Relaxed structures: Fd-3m C(111) on F-43m DyNiSb(110)

10 cells of C(111) on 2 of DyNiSb(110), with [1-21] along [1-10]; the film is strained by +2.1% and +0.0% in the plane and +0.0% along its normal. The learned potential PET-MAD placed the film on the substrate, for up to three pairs of terminations. DFT then relaxed up to 6 Å on each side of the interface, with the rest of the substrate held and the rest of the film rigid, and the same atoms of each slab alone.

The interface (C140Dy20H10Ni20Sb20), relaxed in r2SCAN+rVV10:
210
Lattice="4.4503 0 0 0 12.5873 0 0 0 50.4" pbc="T T F"
Sb 2.225 0.064 7.048
Sb 2.225 6.357 7.048
Dy 2.222 3.194 7.107
Dy 2.222 9.488 7.107
Ni 4.447 1.507 7.3
Ni 4.447 7.801 7.3
Sb 4.448 3.159 9.339
Sb 4.448 9.453 9.339
Ni 2.225 4.696 9.357
Dy 0 6.29 9.363
Ni 2.225 10.99 9.357
Dy 0 12.584 9.363
Sb 2.225 0 11.593
Ni 0 1.573 11.593
Dy 2.225 3.147 11.593
Sb 2.225 6.294 11.593
Ni 0 7.867 11.593
Dy 2.225 9.441 11.593
Dy 0 0 13.818
Sb 0 3.147 13.818
Ni 2.225 4.72 13.818
Dy 0 6.294 13.818
Sb 0 9.441 13.818
Ni 2.225 11.014 13.818
Sb 2.225 0 16.043
Ni 0 1.573 16.043
Dy 2.225 3.147 16.043
Sb 2.225 6.294 16.043
Ni 0 7.867 16.043
Dy 2.225 9.441 16.043
Dy 0 0 18.268
Sb 0 3.147 18.268
Ni 2.225 4.72 18.268
Dy 0 6.294 18.268
Sb 0 9.441 18.268
Ni 2.225 11.014 18.268
Sb 2.225 0 20.493
Ni 0 1.573 20.493
Dy 2.225 3.147 20.493
Sb 2.225 6.294 20.493
Ni 0 7.867 20.493
Dy 2.225 9.441 20.493
Sb 4.444 3.134 22.704
Ni 2.205 4.713 22.667
Dy 4.428 6.3 22.706
Dy 0.016 12.562 22.72
Sb 0.021 9.433 22.759
Ni 2.245 10.988 22.754
Sb 2.16 6.343 24.839
Ni 0.016 1.523 24.882
Dy 2.215 3.23 24.935
Sb 2.258 0.019 24.974
Ni 0.007 7.856 25.025
Dy 2.284 9.468 25.028
Sb 4.421 3.046 26.97
Sb 0.149 9.246 27.206
Dy 0.087 12.521 27.385
Dy 3.625 6.163 27.497
Ni 2.416 10.742 27.682
Ni 2.177 3.559 27.925
C 0.647 1.128 29.416
C 2.879 4.871 29.443
C 0.671 6.162 29.383
C 2.878 7.424 29.388
C 0.625 8.696 29.413
C 2.868 9.964 29.448
C 2.876 12.421 29.366
C 2.882 2.399 29.472
C 0.692 3.624 29.477
C 0.686 11.188 29.456
C 2.134 1.121 29.819
C 2.134 6.16 29.844
C 2.133 8.68 29.817
C 4.373 2.371 29.884
C 4.385 4.896 29.859
C 4.357 7.42 29.868
C 4.361 9.954 29.903
C 2.143 11.198 29.948
C 4.37 12.45 29.876
C 2.152 3.634 29.984
C 2.144 1.124 31.448
C 4.362 7.426 31.449
C 2.132 8.68 31.442
C 4.367 2.382 31.468
C 2.143 3.644 31.515
C 4.37 4.898 31.46
C 2.144 6.16 31.452
C 4.36 9.941 31.467
C 2.141 11.195 31.486
C 4.362 12.448 31.462
C 3.621 1.123 31.959
C 1.401 2.378 31.972
C 3.628 3.642 31.978
C 1.401 4.907 31.971
C 3.625 6.163 31.952
C 1.395 7.419 31.95
C 3.616 8.681 31.959
C 1.394 9.935 31.97
C 3.62 11.196 31.977
C 1.398 12.454 31.964
C 3.619 1.125 33.512
C 1.394 2.384 33.512
C 3.619 3.643 33.512
C 1.394 4.901 33.512
C 3.619 6.16 33.512
C 1.394 7.419 33.512
C 3.619 8.677 33.512
C 1.394 9.936 33.512
C 3.619 11.195 33.512
C 1.394 12.454 33.512
C 0.653 1.125 34.025
C 2.879 2.384 34.025
C 0.653 3.643 34.025
C 2.879 4.901 34.025
C 0.653 6.16 34.025
C 2.879 7.419 34.025
C 0.653 8.677 34.025
C 2.879 9.936 34.025
C 0.653 11.195 34.025
C 2.879 12.454 34.025
C 0.653 1.125 35.566
C 2.878 2.384 35.566
C 0.653 3.643 35.566
C 2.878 4.901 35.566
C 0.653 6.16 35.566
C 2.878 7.419 35.566
C 0.653 8.677 35.566
C 2.878 9.936 35.566
C 0.653 11.195 35.566
C 2.878 12.454 35.566
C 2.137 1.125 36.08
C 4.362 2.384 36.08
C 2.137 3.643 36.08
C 4.362 4.901 36.08
C 2.137 6.16 36.08
C 4.362 7.419 36.08
C 2.137 8.677 36.08
C 4.362 9.936 36.08
C 2.137 11.195 36.08
C 4.362 12.454 36.08
C 2.136 1.125 37.621
C 4.361 2.384 37.621
C 2.136 3.643 37.621
C 4.361 4.901 37.621
C 2.136 6.16 37.621
C 4.361 7.419 37.621
C 2.136 8.677 37.621
C 4.361 9.936 37.621
C 2.136 11.195 37.621
C 4.361 12.454 37.621
C 3.62 1.125 38.135
C 1.395 2.384 38.135
C 3.62 3.643 38.135
C 1.395 4.901 38.135
C 3.62 6.16 38.135
C 1.395 7.419 38.135
C 3.62 8.677 38.135
C 1.395 9.936 38.135
C 3.62 11.195 38.135
C 1.395 12.454 38.135
C 3.618 1.124 39.67
C 1.393 2.383 39.67
C 3.618 3.642 39.67
C 1.393 4.9 39.67
C 3.618 6.159 39.67
C 1.393 7.418 39.67
C 3.618 8.677 39.67
C 1.393 9.935 39.67
C 3.618 11.194 39.67
C 1.393 12.453 39.67
C 0.651 1.124 40.182
C 2.876 2.383 40.182
C 0.651 3.642 40.182
C 2.876 4.9 40.182
C 0.651 6.159 40.182
C 2.876 7.418 40.182
C 0.651 8.677 40.182
C 2.876 9.935 40.182
C 0.651 11.194 40.182
C 2.876 12.453 40.182
C 0.649 1.124 41.722
C 2.874 2.383 41.722
C 0.649 3.642 41.722
C 2.874 4.9 41.722
C 0.649 6.159 41.722
C 2.874 7.418 41.722
C 0.649 8.677 41.722
C 2.874 9.935 41.722
C 0.649 11.194 41.722
C 2.874 12.453 41.722
C 2.131 1.124 42.205
C 4.356 2.383 42.205
C 2.131 3.642 42.205
C 4.356 4.9 42.205
C 2.131 6.159 42.205
C 4.356 7.418 42.205
C 2.131 8.677 42.205
C 4.356 9.935 42.205
C 2.131 11.194 42.205
C 4.356 12.453 42.205
H 2.13 1.124 43.304
H 4.355 2.383 43.304
H 2.13 3.642 43.304
H 4.355 4.901 43.304
H 2.13 6.159 43.304
H 4.355 7.418 43.304
H 2.13 8.677 43.304
H 4.355 9.935 43.304
H 2.13 11.194 43.304
H 4.355 12.453 43.304

The strained slab of Fd-3m C(111) alone (C140H10), relaxed in r2SCAN+rVV10:
150
Lattice="4.4503 0 0 0 12.5873 0 0 0 28" pbc="T T F"
C 0.661 1.087 7.192
C 2.889 2.344 7.19
C 0.668 3.602 7.191
C 2.893 4.861 7.191
C 0.667 6.122 7.193
C 2.887 7.38 7.188
C 0.663 8.639 7.189
C 2.89 9.899 7.189
C 0.666 11.156 7.187
C 2.888 12.417 7.191
C 2.143 1.087 7.456
C 4.369 2.347 7.457
C 2.148 3.603 7.457
C 4.374 4.861 7.453
C 2.149 6.119 7.457
C 4.368 7.38 7.458
C 2.145 8.64 7.453
C 4.372 9.899 7.455
C 2.146 11.157 7.456
C 4.37 12.413 7.454
C 2.139 1.093 9.136
C 4.357 2.353 9.135
C 2.131 3.608 9.136
C 4.358 4.872 9.138
C 2.131 6.128 9.138
C 4.356 7.386 9.137
C 2.131 8.645 9.142
C 4.363 9.902 9.137
C 2.136 11.164 9.135
C 4.36 12.419 9.14
C 3.621 1.092 9.622
C 1.39 2.348 9.619
C 3.615 3.613 9.619
C 1.391 4.868 9.62
C 3.614 6.128 9.622
C 1.388 7.387 9.621
C 3.616 8.646 9.62
C 1.394 9.906 9.622
C 3.618 11.16 9.621
C 1.394 12.423 9.62
C 3.622 1.088 11.175
C 1.397 2.347 11.175
C 3.622 3.606 11.175
C 1.397 4.865 11.175
C 3.622 6.123 11.175
C 1.397 7.382 11.175
C 3.622 8.641 11.175
C 1.397 9.9 11.175
C 3.622 11.158 11.175
C 1.397 12.417 11.175
C 0.656 1.088 11.689
C 2.881 2.347 11.689
C 0.656 3.606 11.689
C 2.881 4.865 11.689
C 0.656 6.123 11.689
C 2.881 7.382 11.689
C 0.656 8.641 11.689
C 2.881 9.9 11.689
C 0.656 11.158 11.689
C 2.881 12.417 11.689
C 0.655 1.088 13.23
C 2.881 2.347 13.23
C 0.655 3.606 13.23
C 2.881 4.865 13.23
C 0.655 6.123 13.23
C 2.881 7.382 13.23
C 0.655 8.641 13.23
C 2.881 9.9 13.23
C 0.655 11.158 13.23
C 2.881 12.417 13.23
C 2.14 1.088 13.743
C 4.365 2.347 13.743
C 2.14 3.606 13.743
C 4.365 4.865 13.743
C 2.14 6.123 13.743
C 4.365 7.382 13.743
C 2.14 8.641 13.743
C 4.365 9.9 13.743
C 2.14 11.158 13.743
C 4.365 12.417 13.743
C 2.139 1.088 15.284
C 4.364 2.347 15.284
C 2.139 3.606 15.284
C 4.364 4.865 15.284
C 2.139 6.123 15.284
C 4.364 7.382 15.284
C 2.139 8.641 15.284
C 4.364 9.9 15.284
C 2.139 11.158 15.284
C 4.364 12.417 15.284
C 3.623 1.088 15.798
C 1.398 2.347 15.798
C 3.623 3.606 15.798
C 1.398 4.865 15.798
C 3.623 6.123 15.798
C 1.398 7.382 15.798
C 3.623 8.641 15.798
C 1.398 9.9 15.798
C 3.623 11.158 15.798
C 1.398 12.417 15.798
C 3.621 1.088 17.334
C 1.395 2.346 17.334
C 3.621 3.605 17.334
C 1.395 4.864 17.334
C 3.621 6.122 17.334
C 1.395 7.381 17.334
C 3.621 8.64 17.334
C 1.395 9.899 17.334
C 3.621 11.158 17.334
C 1.395 12.416 17.334
C 0.654 1.088 17.845
C 2.879 2.346 17.845
C 0.654 3.605 17.845
C 2.879 4.864 17.845
C 0.654 6.123 17.845
C 2.879 7.381 17.845
C 0.654 8.64 17.845
C 2.879 9.899 17.845
C 0.654 11.158 17.845
C 2.879 12.416 17.845
C 0.652 1.087 19.386
C 2.877 2.346 19.386
C 0.652 3.605 19.386
C 2.877 4.864 19.386
C 0.652 6.122 19.386
C 2.877 7.381 19.386
C 0.652 8.64 19.386
C 2.877 9.899 19.386
C 0.652 11.157 19.386
C 2.877 12.416 19.386
C 2.134 1.088 19.868
C 4.359 2.346 19.868
C 2.134 3.605 19.868
C 4.359 4.864 19.868
C 2.134 6.122 19.868
C 4.359 7.381 19.868
C 2.134 8.64 19.868
C 4.359 9.899 19.868
C 2.134 11.157 19.868
C 4.359 12.416 19.868
H 2.132 1.088 20.968
H 4.358 2.346 20.968
H 2.132 3.605 20.968
H 4.358 4.864 20.968
H 2.132 6.123 20.968
H 4.358 7.381 20.968
H 2.132 8.64 20.968
H 4.358 9.899 20.968
H 2.132 11.158 20.968
H 4.358 12.416 20.968
